Relaxed surfaces of LiTi4N5 (I4/m)

Miller indices refer to the conventional cell with roughly a = 6.7 Å, c = 4.2 Å. A slab's termination, or an adsorbate's site, needn't be the most stable one. Unless it was free, the lattice is the bulk crystal's, which may come from another functional.

A (001) slab with O added as an adsorbate (5 Li, 25 N, 1 O and 20 Ti atoms), relaxed in RPBE with the first 30 atoms held:
51
Lattice="6.7145 0 0 0 6.7145 0 0 0 23.1539" pbc="T T F"
N 0 0 5.983
Li 3.357 3.357 6.028
N 2.666 1.253 6.104
N 5.462 2.666 6.104
N 1.253 4.049 6.104
N 4.049 5.462 6.104
Ti 4.703 0.688 6.237
Ti 0.688 2.012 6.237
Ti 6.027 4.703 6.237
Ti 2.012 6.027 6.237
Li 0 0 8.226
N 4.674 0.687 8.177
N 0.687 2.041 8.177
N 3.357 3.357 8.23
N 6.027 4.674 8.177
N 2.041 6.027 8.177
Ti 2.686 1.408 8.261
Ti 5.306 2.686 8.261
Ti 1.408 4.028 8.261
Ti 4.028 5.306 8.261
N 0 0 10.327
Ti 4.735 0.718 10.327
N 2.681 1.296 10.327
Ti 0.718 1.979 10.327
N 5.419 2.681 10.327
Li 3.357 3.357 10.327
N 1.296 4.033 10.327
Ti 5.996 4.735 10.327
N 4.033 5.419 10.327
Ti 1.979 5.996 10.327
N 0.712 2.077 12.378
Ti 5.387 2.653 12.448
N 3.345 3.35 12.448
Ti 4.029 5.292 12.416
Li 0.03 0.043 12.475
N 4.676 0.692 12.475
Ti 2.638 1.441 12.472
Ti 1.371 3.993 12.467
N 6.025 4.666 12.484
N 2.05 6.023 12.478
Ti 4.73 0.703 14.435
Ti 2.032 6.011 14.439
N 2.701 1.217 14.519
N 5.45 2.628 14.515
N 1.26 4.125 14.513
Ti 6.048 4.752 14.457
N 4.05 5.449 14.524
Li 3.398 3.35 14.682
N 6.685 6.654 14.703
Ti 0.715 2.002 15.063
O 0.791 2.108 16.704

A (001) slab (5 Li, 25 N and 20 Ti atoms), relaxed in RPBE with the first 30 atoms held:
50
Lattice="6.7145 0 0 0 6.7145 0 0 0 23.1539" pbc="T T F"
N 0 0 5.983
Li 3.357 3.357 6.028
N 2.666 1.253 6.104
N 5.462 2.666 6.104
N 1.253 4.049 6.104
N 4.049 5.462 6.104
Ti 4.703 0.688 6.237
Ti 0.688 2.012 6.237
Ti 6.027 4.703 6.237
Ti 2.012 6.027 6.237
Li 0 0 8.226
N 4.674 0.687 8.177
N 0.687 2.041 8.177
N 3.357 3.357 8.23
N 6.027 4.674 8.177
N 2.041 6.027 8.177
Ti 2.686 1.408 8.261
Ti 5.306 2.686 8.261
Ti 1.408 4.028 8.261
Ti 4.028 5.306 8.261
N 0 0 10.327
Ti 4.735 0.718 10.327
N 2.681 1.296 10.327
Ti 0.718 1.979 10.327
N 5.419 2.681 10.327
Li 3.357 3.357 10.327
N 1.296 4.033 10.327
Ti 5.996 4.735 10.327
N 4.033 5.419 10.327
Ti 1.979 5.996 10.327
Li 0 0 12.426
Ti 2.685 1.408 12.394
Ti 5.307 2.685 12.393
N 3.357 3.357 12.424
Ti 1.407 4.029 12.393
Ti 4.03 5.307 12.393
N 4.674 0.687 12.476
N 0.687 2.04 12.477
N 6.028 4.674 12.476
N 2.04 6.027 12.476
Ti 4.703 0.688 14.416
Ti 0.688 2.01 14.417
Ti 6.026 4.702 14.416
Ti 2.012 6.026 14.416
N 2.666 1.254 14.549
N 5.461 2.666 14.549
N 1.253 4.05 14.549
N 4.049 5.462 14.549
Li 3.357 3.358 14.625
N 0 0.001 14.671
